Relaxed structures: Fm-3m Pt(100) on Fm-3m Fe3Si(110)

6 cells of Pt(100) on 2 of Fe3Si(110), with [011] along [001]; the film is strained by +0.8% and −5.0% in the plane and +2.9% along its normal. The learned potential PET-MAD placed the film on the substrate, for up to three pairs of terminations. DFT then relaxed up to 6 Å on each side of the interface, with the rest of the substrate held and the rest of the film rigid, and the same atoms of each slab alone.

The interface (Fe36Pt36Si12), relaxed in r2SCAN+rVV10:
84
Lattice="0 5.6085 0 -7.9316 0 0 0 0 35.84" pbc="T T F"
Si -5.949 0 6.83
Si -1.983 0 6.83
Fe -3.966 1.402 6.83
Fe 0 1.402 6.83
Fe -5.949 2.804 6.83
Fe -1.983 2.804 6.83
Fe -3.966 4.206 6.83
Fe 0 4.206 6.83
Fe -3.966 0 8.813
Fe 0 0 8.813
Fe -5.949 1.402 8.813
Fe -1.983 1.402 8.813
Si -3.966 2.804 8.813
Si 0 2.804 8.813
Fe -5.949 4.206 8.813
Fe -1.983 4.206 8.813
Si -5.949 0 10.796
Si -1.983 0 10.796
Fe -3.966 1.402 10.796
Fe 0 1.402 10.796
Fe -5.949 2.804 10.796
Fe -1.983 2.804 10.796
Fe -3.966 4.206 10.796
Fe 0 4.206 10.796
Fe -3.966 0 12.742
Fe 0 0 12.792
Fe -5.958 1.408 12.781
Fe -1.974 1.408 12.781
Si -3.966 2.804 12.767
Si 0 2.804 12.816
Fe -5.959 4.201 12.781
Fe -1.973 4.201 12.781
Si -5.945 0 14.738
Si -1.987 0 14.737
Fe -3.966 1.396 14.694
Fe -3.966 4.212 14.694
Fe 0 1.407 14.814
Fe -5.944 2.804 14.773
Fe -1.988 2.804 14.772
Fe 0 4.202 14.815
Fe -3.964 0 16.562
Si -3.966 2.804 16.595
Fe -7.931 0 16.729
Fe -5.946 1.401 16.82
Fe -1.986 1.4 16.82
Si 0 2.803 16.822
Fe -5.946 4.206 16.82
Fe -1.986 4.207 16.82
Pt -3.965 1.428 18.624
Pt -3.965 4.18 18.624
Pt -6.557 2.802 18.9
Pt -1.373 2.802 18.899
Pt -6.527 5.606 18.926
Pt -1.402 5.606 18.926
Pt -7.93 1.394 20.979
Pt -5.279 1.401 21.023
Pt -2.65 1.401 21.023
Pt -7.93 4.205 20.979
Pt -5.279 4.195 21.023
Pt -2.65 4.195 21.023
Pt -6.616 2.798 23.043
Pt -3.964 2.797 23.035
Pt -1.313 2.798 23.043
Pt -6.614 5.602 23.043
Pt -3.964 5.602 23.032
Pt -1.315 5.602 23.042
Pt -7.93 1.395 25.066
Pt -5.286 1.395 25.066
Pt -2.642 1.395 25.066
Pt -7.93 4.2 25.066
Pt -5.286 4.2 25.066
Pt -2.642 4.2 25.066
Pt -6.609 2.798 27.082
Pt -3.965 2.798 27.082
Pt -1.321 2.798 27.082
Pt -6.609 5.602 27.082
Pt -3.965 5.602 27.082
Pt -1.321 5.602 27.082
Pt -7.93 1.397 29.053
Pt -5.286 1.397 29.053
Pt -2.642 1.397 29.053
Pt -7.93 4.202 29.053
Pt -5.286 4.202 29.053
Pt -2.642 4.202 29.053

The strained slab of Fm-3m Pt(100) alone (Pt36), relaxed in r2SCAN+rVV10:
36
Lattice="0 5.6085 0 -7.9316 0 0 0 0 23.04" pbc="T T F"
Pt -6.602 2.792 6.511
Pt -3.958 2.795 6.511
Pt -1.314 2.797 6.51
Pt -6.602 5.597 6.51
Pt -3.958 5.6 6.511
Pt -1.314 5.601 6.511
Pt -7.924 1.392 8.491
Pt -5.28 1.391 8.491
Pt -2.636 1.394 8.491
Pt -7.923 4.197 8.491
Pt -5.28 4.196 8.491
Pt -2.636 4.198 8.491
Pt -6.602 2.792 10.503
Pt -3.958 2.793 10.503
Pt -1.314 2.794 10.503
Pt -6.601 5.596 10.503
Pt -3.958 5.597 10.503
Pt -1.314 5.598 10.503
Pt -7.923 1.389 12.525
Pt -5.28 1.389 12.525
Pt -2.636 1.389 12.525
Pt -7.923 4.193 12.525
Pt -5.28 4.193 12.525
Pt -2.636 4.193 12.525
Pt -6.602 2.791 14.542
Pt -3.958 2.791 14.542
Pt -1.315 2.791 14.542
Pt -6.602 5.596 14.542
Pt -3.958 5.596 14.542
Pt -1.315 5.596 14.542
Pt -7.923 1.391 16.512
Pt -5.279 1.391 16.512
Pt -2.635 1.391 16.512
Pt -7.923 4.195 16.512
Pt -5.279 4.195 16.512
Pt -2.635 4.195 16.512
